Relaxed structures: Ni(111) on Si-ended La2SiO5(010) (X1 oxyorthosilicate structure)

The metal film is strained to fit the substrate, and the learned potential PET-MAD placed it. DFT then relaxed the substrate's upper half and the film's two nearest planes, with the rest of the film rigid.

The substrate's slab alone (16 La, 40 O and 8 Si atoms), relaxed in r2SCAN+rVV10:
64
Lattice="7.0313 0 0 -2.9526 8.806 0 0 0 32.9993" pbc="T T F"
O 0.144 1.628 5.527
O 2.552 3.244 5.532
La 0.231 4.058 5.5
O -1.67 5.213 5.527
La 2.354 1.111 5.811
O 1.194 8.275 6.487
La 3.935 4.529 7.015
O 1.504 5.578 7.096
La 5.957 1.136 7.429
O -0.82 3.433 7.473
Si 1.456 7.134 7.601
O 3.751 1.999 7.805
O 1.385 1.006 8.055
O 2.86 7.541 8.376
O 0.318 7.122 8.813
Si 2.566 1.809 8.922
La 0.106 4.657 9.191
O 4.874 5.478 9.228
O 2.184 3.332 9.354
La -1.948 7.829 9.542
O 6.316 0.836 10.131
O 2.873 0.88 10.206
La 1.556 7.848 10.911
O -1.085 3.371 11.02
La 3.622 4.504 10.999
O 1.389 5.478 11.103
Si 6.129 1.794 11.424
O 3.756 7.014 11.508
O -0.803 7.628 11.762
O 4.873 1.211 12.289
O 0.327 1.808 12.521
Si -2.057 7.032 12.609
O 2.737 3.405 12.947
La 0.471 4.35 12.976
O 5.164 5.468 13.023
La 2.561 1.004 13.055
O 1.094 7.897 13.86
O -2.345 7.958 13.886
La 6.091 1.167 14.703
O -0.768 3.549 14.776
La 3.973 4.194 14.816
O 1.836 5.488 14.815
O 1.428 1.227 15.206
Si 1.47 7.05 15.172
O 3.869 1.726 15.393
O 2.642 7.837 16.022
Si 2.507 1.7 16.305
O 0.277 6.893 16.306
La -1.99 7.525 16.281
O 4.854 5.231 16.797
O 2.46 3.217 16.881
La 0.272 4.44 16.915
O -0.345 1.969 17.07
O 2.379 0.584 17.51
O 2.036 5.598 18.441
La 1.66 7.945 18.449
O -2.672 8.008 18.465
La 3.776 4.278 18.613
Si -0.644 2.101 18.667
O -0.834 3.717 18.907
Si 1.484 0.193 18.97
O 5.031 1.357 19.087
O 0.753 1.575 19.453
O -0.296 8.275 19.747

The strained film alone (48 Ni atoms), relaxed in r2SCAN+rVV10:
48
Lattice="7.0313 0 0 -2.9526 8.806 0 0 0 32.9993" pbc="T T F"
Ni -0.446 1.947 21.962
Ni 1.898 1.947 21.962
Ni 4.242 1.947 21.962
Ni 0.574 4.149 21.962
Ni 2.918 4.149 21.962
Ni 5.261 4.149 21.962
Ni -0.75 6.35 21.962
Ni 1.593 6.35 21.962
Ni 3.937 6.35 21.962
Ni -2.074 8.552 21.962
Ni 0.269 8.552 21.962
Ni 2.613 8.552 21.962
Ni 2.042 0.537 23.944
Ni 4.386 0.537 23.944
Ni 6.73 0.537 23.944
Ni 0.718 2.739 23.944
Ni 3.062 2.739 23.944
Ni 5.406 2.739 23.944
Ni -0.606 4.94 23.944
Ni 1.738 4.94 23.944
Ni 4.081 4.94 23.944
Ni -1.93 7.142 23.944
Ni 0.414 7.142 23.944
Ni 2.757 7.142 23.944
Ni 0.86 1.325 25.932
Ni 3.204 1.325 25.932
Ni 5.548 1.325 25.932
Ni -0.464 3.526 25.932
Ni 1.88 3.526 25.932
Ni 4.224 3.526 25.932
Ni -1.788 5.728 25.932
Ni 0.556 5.728 25.932
Ni 2.9 5.728 25.932
Ni -0.768 7.929 25.932
Ni 1.576 7.929 25.932
Ni 3.919 7.929 25.932
Ni -0.362 2.059 27.933
Ni 1.982 2.059 27.933
Ni 4.325 2.059 27.933
Ni 0.657 4.26 27.933
Ni 3.001 4.26 27.933
Ni 5.345 4.26 27.933
Ni -0.667 6.462 27.933
Ni 1.677 6.462 27.933
Ni 4.021 6.462 27.933
Ni -1.991 8.663 27.933
Ni 0.353 8.663 27.933
Ni 2.697 8.663 27.933
